Relaxed surfaces of UZnO4 (P21/c)

Miller indices refer to the conventional cell with roughly a = 5.6 Å, b = 5.0 Å, c = 6.2 Å, beta = 115.0°. A slab's termination, or an adsorbate's site, needn't be the most stable one. Unless it was free, the lattice is the bulk crystal's, which may come from another functional.

A (11-1) slab (24 O, 6 U and 6 Zn atoms), relaxed in r2SCAN:
36
Lattice="6.371 0 0 -2.7183 7.0343 0 0 0 25.208" pbc="T T F"
O 5.02 0.057 7.777
O 1.6 0.065 7.907
O 0.61 4.92 8.84
O 3.508 4.644 8.88
Zn 0.56 7.02 8.855
O 0.019 2.31 9.042
U 1.774 3.472 9.024
O 3.095 2.071 9.147
U 3.67 6.98 9.081
Zn 4.795 3.278 9.401
O 1.913 6.992 10.443
O -1.501 6.917 10.579
O 1.65 3.555 11.174
O 4.855 3.596 11.322
O 3.217 1.391 12.513
Zn 1.359 0.019 12.604
U 4.545 0.019 12.604
O -0.099 1.441 12.576
U 0 3.536 12.604
Zn 3.186 3.536 12.604
O 0.099 5.63 12.632
O 3.154 5.68 12.695
O 1.516 3.476 13.886
O 4.721 3.516 14.034
O 1.501 0.155 14.629
O 4.458 0.08 14.765
Zn 1.576 3.793 15.807
U 2.701 0.092 16.127
O 3.276 5.001 16.061
U 4.597 3.6 16.184
O -0.019 4.762 16.166
O 2.863 2.427 16.328
Zn 5.811 0.051 16.353
O -0.61 2.152 16.368
O -1.6 7.007 17.301
O 1.351 7.014 17.431

A (010) slab (24 O, 6 U and 6 Zn atoms), relaxed in r2SCAN:
36
Lattice="5.6568 0 0 -2.5952 5.5872 0 0 0 29.7809" pbc="T T F"
O 1.664 4.996 7.698
O 0.349 1.855 7.766
U 0.11 0.07 8.629
Zn 1.34 3.183 8.663
O 3.091 3.618 9.456
O 1.619 0.477 9.67
O 4.422 0.871 10.222
O 0.216 3.525 10.265
U 4.297 2.781 11.135
Zn 0.252 5.562 11.214
O 2.759 2.057 12.06
O -1.369 4.694 12.131
O -0.082 1.945 12.717
O 1.478 4.86 12.698
Zn 1.468 2.777 13.615
U 3.005 5.565 13.654
O 1.465 0.669 14.592
O 3 3.585 14.58
O 4.297 0.791 15.201
O 0.168 3.463 15.189
U 4.303 2.772 16.126
Zn 0.171 5.571 16.166
O 2.776 2.066 17.083
O -1.38 4.738 17.064
O -0.071 1.901 17.65
O 1.461 4.85 17.721
Zn 1.55 2.768 18.567
U 2.999 5.574 18.646
O 1.514 0.731 19.516
O 3.125 3.665 19.559
O 0.322 3.27 20.111
O 4.389 0.824 20.325
Zn 2.638 0.39 21.118
U -1.188 2.864 21.152
O -0.949 4.648 22.015
O 2.961 2.202 22.083

A (10-1) slab (24 O, 6 U and 6 Zn atoms), relaxed in r2SCAN:
36
Lattice="4.9871 0 0 0 6.371 0 0 0 29.8231" pbc="T T F"
O 3.394 3.079 7.688
O 3.063 0.132 7.796
Zn 2.867 4.838 8.643
U 2.433 1.794 8.701
O 1.533 3.618 9.506
O 1.395 0.687 9.807
O 4.086 5.052 10.205
O 3.994 2.029 10.285
Zn 4.937 0.509 11.239
U 0.054 3.669 11.176
O 0.968 5.373 12.143
O 0.995 2.346 12.199
O 3.47 0.466 12.682
O 3.474 3.777 12.721
Zn 2.546 2.287 13.651
U 2.522 5.474 13.679
O 1.583 0.832 14.616
O 1.579 4.141 14.685
O 4.073 2.273 15.138
O 4.076 5.582 15.207
U 0.028 0.939 16.144
Zn 0.053 4.126 16.173
O 0.981 2.636 17.102
O 0.976 5.947 17.141
O 3.489 4.067 17.625
O 3.462 1.04 17.68
U 2.547 2.745 18.647
Zn 2.443 5.905 18.584
O 1.501 4.385 19.538
O 1.593 1.362 19.618
O 3.888 5.726 20.016
O 4.026 2.795 20.317
U 4.927 4.619 21.122
Zn 0.374 1.576 21.18
O 0.569 6.282 22.027
O 0.9 3.335 22.135

A (111) slab (32 O, 8 U and 8 Zn atoms), relaxed in r2SCAN with the first 24 atoms held:
48
Lattice="7.5413 0 0 1.3514 7.8101 0 0 0 26.8697" pbc="T T F"
O 1.866 7.107 11.131
O 4.977 3.29 11.223
O 7.593 4.827 11.302
O 3.153 1.002 11.402
Zn 1.148 1.291 12.097
U 4.919 1.291 12.097
Zn 1.824 5.196 12.097
U 5.595 5.196 12.097
O 6.685 1.58 12.791
O 3.597 5.565 12.892
O 6.212 7.103 12.97
O 1.782 3.286 13.062
O 6.109 4.493 13.807
O 1.679 0.676 13.9
O 4.295 2.213 13.978
O 1.206 6.199 14.078
U 2.296 2.582 14.773
Zn 6.067 2.582 14.773
U 2.972 6.487 14.773
Zn 6.743 6.487 14.773
O 4.738 6.776 15.468
O 7.84 2.951 15.568
O 2.914 4.489 15.646
O 6.025 0.672 15.739
O 7.132 0.894 7.872
O 8.226 5.685 8.634
O 6.202 3.779 8.777
O 3.355 7.741 8.778
U 8.081 3.871 9.301
U 1.409 7.8 9.362
O 2.529 3.902 9.497
Zn 4.421 4.015 9.458
Zn 4.977 7.718 9.642
O 5.437 0.382 10.171
O 0.524 2.073 10.319
O 4.966 5.845 10.373
O 2.925 1.933 16.496
O 7.367 5.706 16.55
O 2.454 7.397 16.698
Zn 2.914 0.061 17.227
Zn 3.47 3.764 17.412
O 5.362 3.877 17.373
U 7.834 7.789 17.507
U 7.351 3.908 17.569
O 4.536 0.038 18.092
O 1.689 3.999 18.092
O 7.206 2.094 18.236
O 8.3 6.885 18.997
